Relaxed structures: P4/nmm HfSiS(001) on F-43m ScPtSb(110)

9 cells of HfSiS(001) on 4 of ScPtSb(110), with [130] along [1-1-1]; the film is strained by +4.1% and −1.8% in the plane and −0.6% along its normal. The learned potential PET-MAD placed the film on the substrate, for up to three pairs of terminations. DFT then relaxed up to 6 Å on each side of the interface, with the rest of the substrate held and the rest of the film rigid, and the same atoms of each slab alone.

The interface (36 Hf, 40 Pt, 36 S, 40 Sb, 40 Sc and 36 Si atoms), relaxed in r2SCAN+rVV10:
228
Lattice="8.9639 6.3384 0 -8.9639 6.3384 0 0 0 50.4" pbc="T T F"
Sb -6.72 6.236 6.83
Sb -2.238 6.236 6.83
Sb 2.244 6.236 6.83
Sb 6.725 6.236 6.83
Sc -2.238 3.084 7.11
Sc 2.244 3.084 7.11
Sc -2.238 9.422 7.11
Sc 2.244 9.422 7.11
Pt 0.001 1.497 7.193
Pt -4.481 7.836 7.193
Pt 0.001 7.836 7.193
Pt 4.483 7.836 7.193
Sc -4.481 6.318 9.243
Sc 0.001 6.318 9.243
Sc 4.483 6.318 9.243
Sc 0.001 12.657 9.243
Sb -4.482 3.183 9.262
Sb 0 3.183 9.262
Sb 4.482 3.183 9.262
Pt -2.244 4.739 9.259
Pt 2.238 4.739 9.259
Sb 0 9.521 9.262
Pt -2.244 11.078 9.259
Pt 2.238 11.078 9.259
Pt 0 1.585 11.494
Sc -2.241 3.169 11.494
Sc 2.241 3.169 11.494
Sb -6.723 6.338 11.494
Sb -2.241 6.338 11.494
Sb 2.241 6.338 11.494
Sb 6.723 6.338 11.494
Pt -4.482 7.923 11.494
Pt 0 7.923 11.494
Pt 4.482 7.923 11.494
Sc -2.241 9.508 11.494
Sc 2.241 9.508 11.494
Sc 0 0 13.735
Sb -4.482 3.169 13.735
Sb 0 3.169 13.735
Sb 4.482 3.169 13.735
Pt -6.723 4.754 13.735
Pt -2.241 4.754 13.735
Pt 2.241 4.754 13.735
Pt 6.723 4.754 13.735
Sc -4.482 6.338 13.735
Sc 0 6.338 13.735
Sc 4.482 6.338 13.735
Sb 0 9.508 13.735
Pt 0 1.585 15.976
Sc -2.241 3.169 15.976
Sc 2.241 3.169 15.976
Sb -6.723 6.338 15.976
Sb -2.241 6.338 15.976
Sb 2.241 6.338 15.976
Sb 6.723 6.338 15.976
Pt -4.482 7.923 15.976
Pt 0 7.923 15.976
Pt 4.482 7.923 15.976
Sc -2.241 9.508 15.976
Sc 2.241 9.508 15.976
Sc 0 0 18.217
Sb -4.482 3.169 18.217
Sb 0 3.169 18.217
Sb 4.482 3.169 18.217
Pt -6.723 4.754 18.217
Pt -2.241 4.754 18.217
Pt 2.241 4.754 18.217
Pt 6.723 4.754 18.217
Sc -4.482 6.338 18.217
Sc 0 6.338 18.217
Sc 4.482 6.338 18.217
Sb 0 9.508 18.217
Pt 0 1.585 20.458
Sc -2.241 3.169 20.458
Sc 2.241 3.169 20.458
Sb -6.723 6.338 20.458
Sb -2.241 6.338 20.458
Sb 2.241 6.338 20.458
Sb 6.723 6.338 20.458
Pt -4.482 7.923 20.458
Pt 0 7.923 20.458
Pt 4.482 7.923 20.458
Sc -2.241 9.508 20.458
Sc 2.241 9.508 20.458
Sb -4.481 3.171 22.686
Sb 0.011 3.17 22.679
Sb 4.472 3.161 22.689
Pt -2.235 4.764 22.694
Pt 2.242 4.765 22.707
Pt 6.714 4.753 22.689
Sc -4.485 6.315 22.689
Sc 0.008 6.331 22.699
Sc 4.476 6.328 22.691
Sb -0.005 9.506 22.691
Pt 2.239 11.091 22.712
Sc 0.003 12.651 22.678
Pt 0.022 1.552 24.861
Sc -2.217 3.205 24.922
Sb -2.23 6.352 24.941
Sb 6.714 6.404 24.894
Pt -4.496 7.872 24.879
Pt 0.008 7.895 24.89
Pt 4.479 7.904 24.88
Sc -2.273 9.498 24.927
Sc 2.241 3.184 24.958
Sb -6.726 6.328 24.967
Sb 2.263 6.356 24.967
Sc 2.225 9.512 24.958
Pt 6.599 4.795 26.946
Sb -4.431 3.262 27.024
Sb -0.034 3.081 27.106
Pt 2.196 4.78 27.118
Pt -2.134 4.862 27.146
Sc 8.92 6.318 27.132
Sb -0.09 9.557 27.126
Pt -6.731 4.776 27.174
Sc -4.462 6.354 27.164
Sc 0.046 6.414 27.189
Sb -4.546 9.439 27.151
Sc 4.504 6.43 27.271
S -1.58 4.412 29.55
S 3.406 5.137 29.486
S 5.521 7.687 29.494
S 2.433 10.059 29.514
S 1.615 2.141 29.626
S 0.516 7.071 29.607
S -0.5 12.115 29.588
S -4.461 6.412 29.662
S -2.433 9.194 29.651
Hf -0.951 1.857 30.461
Hf -3.99 3.941 30.485
Hf 1.028 4.643 30.505
Hf 6.006 5.336 30.521
Hf -6.96 6.08 30.512
Hf -1.996 6.784 30.548
Hf 2.989 7.498 30.53
Hf -4.936 8.87 30.5
Hf -0.009 9.584 30.488
Si 0.511 0.793 32.618
Si -2.476 2.894 32.586
Si 0.009 3.254 32.629
Si 2.512 3.606 32.603
Si 4.989 3.96 32.635
Si -5.469 5.015 32.614
Si -2.988 5.361 32.64
Si -0.486 5.712 32.618
Si 2.003 6.07 32.629
Si 4.499 6.418 32.606
Si 6.986 6.782 32.617
Si -5.948 7.48 32.647
Si -3.472 7.829 32.63
Si -0.973 8.185 32.649
Si 1.504 8.547 32.603
Si 3.997 8.887 32.625
Si -1.475 10.65 32.614
Si 1 11.003 32.631
Hf 1.506 2.198 34.763
Hf -1.482 4.311 34.763
Hf 3.498 5.015 34.763
Hf -4.47 6.424 34.763
Hf 0.51 7.128 34.763
Hf 5.49 7.832 34.763
Hf -2.478 9.241 34.763
Hf 2.502 9.945 34.763
Hf -0.486 12.058 34.763
S -0.984 1.846 35.636
S -3.972 3.958 35.636
S 1.008 4.663 35.636
S 5.988 5.367 35.636
S -6.96 6.071 35.636
S -1.98 6.776 35.636
S 3 7.48 35.636
S -4.968 8.888 35.636
S 0.012 9.593 35.636
S 1.508 2.198 37.556
S -1.48 4.311 37.556
S 3.5 5.015 37.556
S -4.468 6.424 37.556
S 0.512 7.128 37.556
S 5.492 7.832 37.556
S -2.476 9.241 37.556
S 2.504 9.945 37.556
S -0.484 12.058 37.556
Hf -0.982 1.846 38.429
Hf -3.97 3.958 38.429
Hf 1.01 4.663 38.429
Hf 5.99 5.367 38.429
Hf -6.958 6.071 38.429
Hf -1.978 6.776 38.429
Hf 3.002 7.48 38.429
Hf -4.966 8.888 38.429
Hf 0.014 9.593 38.429
Si 0.511 0.791 40.541
Si -2.476 2.904 40.541
Si 2.503 3.608 40.541
Si -5.464 5.017 40.541
Si -0.485 5.721 40.541
Si 4.495 6.425 40.541
Si -3.472 7.834 40.541
Si 1.507 8.538 40.541
Si -1.48 10.651 40.541
Si 0.013 3.256 40.561
Si 4.993 3.961 40.561
Si -2.975 5.369 40.561
Si 2.005 6.073 40.561
Si 6.985 6.778 40.561
Si -5.963 7.482 40.561
Si -0.983 8.186 40.561
Si 3.997 8.891 40.561
Si 1.009 11.003 40.561
Hf 1.507 2.199 42.665
Hf -1.481 4.312 42.665
Hf 3.499 5.016 42.665
Hf -4.469 6.425 42.665
Hf 0.511 7.129 42.665
Hf 5.49 7.834 42.665
Hf -2.477 9.242 42.665
Hf 2.503 9.946 42.665
Hf -0.485 12.059 42.665
S -0.984 1.846 43.624
S -3.972 3.959 43.624
S 1.008 4.663 43.624
S 5.988 5.367 43.624
S -6.96 6.072 43.624
S -1.98 6.776 43.624
S 3 7.48 43.624
S -4.968 8.889 43.624
S 0.012 9.593 43.624

The strained slab of P4/nmm HfSiS(001) alone (36 Hf, 36 S and 36 Si atoms), relaxed in r2SCAN+rVV10:
108
Lattice="8.9639 6.3384 0 -8.9639 6.3384 0 0 0 28" pbc="T T F"
S 1.511 2.197 6.927
S -1.476 4.31 6.927
S 3.503 5.014 6.927
S -4.465 6.423 6.927
S 0.515 7.127 6.927
S 5.495 7.831 6.927
S -2.473 9.24 6.927
S 2.507 9.944 6.927
S -0.481 12.057 6.927
Hf -0.978 1.845 7.907
Hf -3.966 3.958 7.907
Hf 1.014 4.662 7.907
Hf 5.994 5.367 7.907
Hf -6.954 6.071 7.907
Hf -1.974 6.775 7.907
Hf 3.006 7.479 7.907
Hf -4.962 8.888 7.907
Hf 0.018 9.592 7.907
Si 0.516 0.788 10.016
Si -2.472 2.901 10.016
Si 0.018 3.253 10.037
Si 2.508 3.606 10.016
Si 4.998 3.958 10.037
Si -5.46 5.014 10.016
Si -2.97 5.366 10.037
Si -0.48 5.718 10.016
Si 2.01 6.071 10.037
Si 4.499 6.423 10.016
Si 6.99 6.775 10.037
Si -5.958 7.479 10.037
Si -3.468 7.831 10.016
Si -0.978 8.183 10.037
Si 1.512 8.535 10.016
Si 4.002 8.888 10.037
Si -1.476 10.648 10.016
Si 1.014 11 10.037
Hf 1.512 2.197 12.167
Hf -1.476 4.31 12.167
Hf 3.504 5.014 12.167
Hf -4.464 6.422 12.167
Hf 0.516 7.127 12.167
Hf 5.496 7.831 12.167
Hf -2.472 9.239 12.167
Hf 2.508 9.944 12.167
Hf -0.48 12.056 12.167
S -0.978 1.844 13.04
S -3.966 3.957 13.04
S 1.014 4.661 13.04
S 5.994 5.365 13.04
S -6.954 6.07 13.04
S -1.974 6.774 13.04
S 3.006 7.478 13.04
S -4.962 8.887 13.04
S 0.018 9.591 13.04
S 1.513 2.197 14.961
S -1.475 4.309 14.961
S 3.505 5.014 14.961
S -4.463 6.422 14.961
S 0.517 7.127 14.961
S 5.497 7.831 14.961
S -2.471 9.239 14.961
S 2.509 9.944 14.961
S -0.479 12.056 14.961
Hf -0.977 1.844 15.833
Hf -3.965 3.957 15.833
Hf 1.015 4.661 15.833
Hf 5.995 5.365 15.833
Hf -6.953 6.07 15.833
Hf -1.973 6.774 15.833
Hf 3.007 7.478 15.833
Hf -4.961 8.887 15.833
Hf 0.019 9.591 15.833
Si 0.517 0.789 17.945
Si -2.471 2.902 17.945
Si 2.509 3.607 17.945
Si -5.459 5.015 17.945
Si -0.479 5.719 17.945
Si 4.501 6.424 17.945
Si -3.467 7.832 17.945
Si 1.513 8.536 17.945
Si -1.475 10.649 17.945
Si 0.018 3.255 17.965
Si 4.998 3.959 17.965
Si -2.97 5.367 17.965
Si 2.01 6.072 17.965
Si 6.99 6.776 17.965
Si -5.958 7.48 17.965
Si -0.978 8.185 17.965
Si 4.002 8.889 17.965
Si 1.014 11.002 17.965
Hf 1.512 2.198 20.069
Hf -1.476 4.311 20.069
Hf 3.504 5.015 20.069
Hf -4.464 6.424 20.069
Hf 0.516 7.128 20.069
Hf 5.496 7.832 20.069
Hf -2.472 9.241 20.069
Hf 2.508 9.945 20.069
Hf -0.48 12.058 20.069
S -0.979 1.844 21.028
S -3.967 3.957 21.028
S 1.013 4.661 21.028
S 5.993 5.366 21.028
S -6.955 6.07 21.028
S -1.975 6.774 21.028
S 3.005 7.479 21.028
S -4.963 8.887 21.028
S 0.017 9.591 21.028
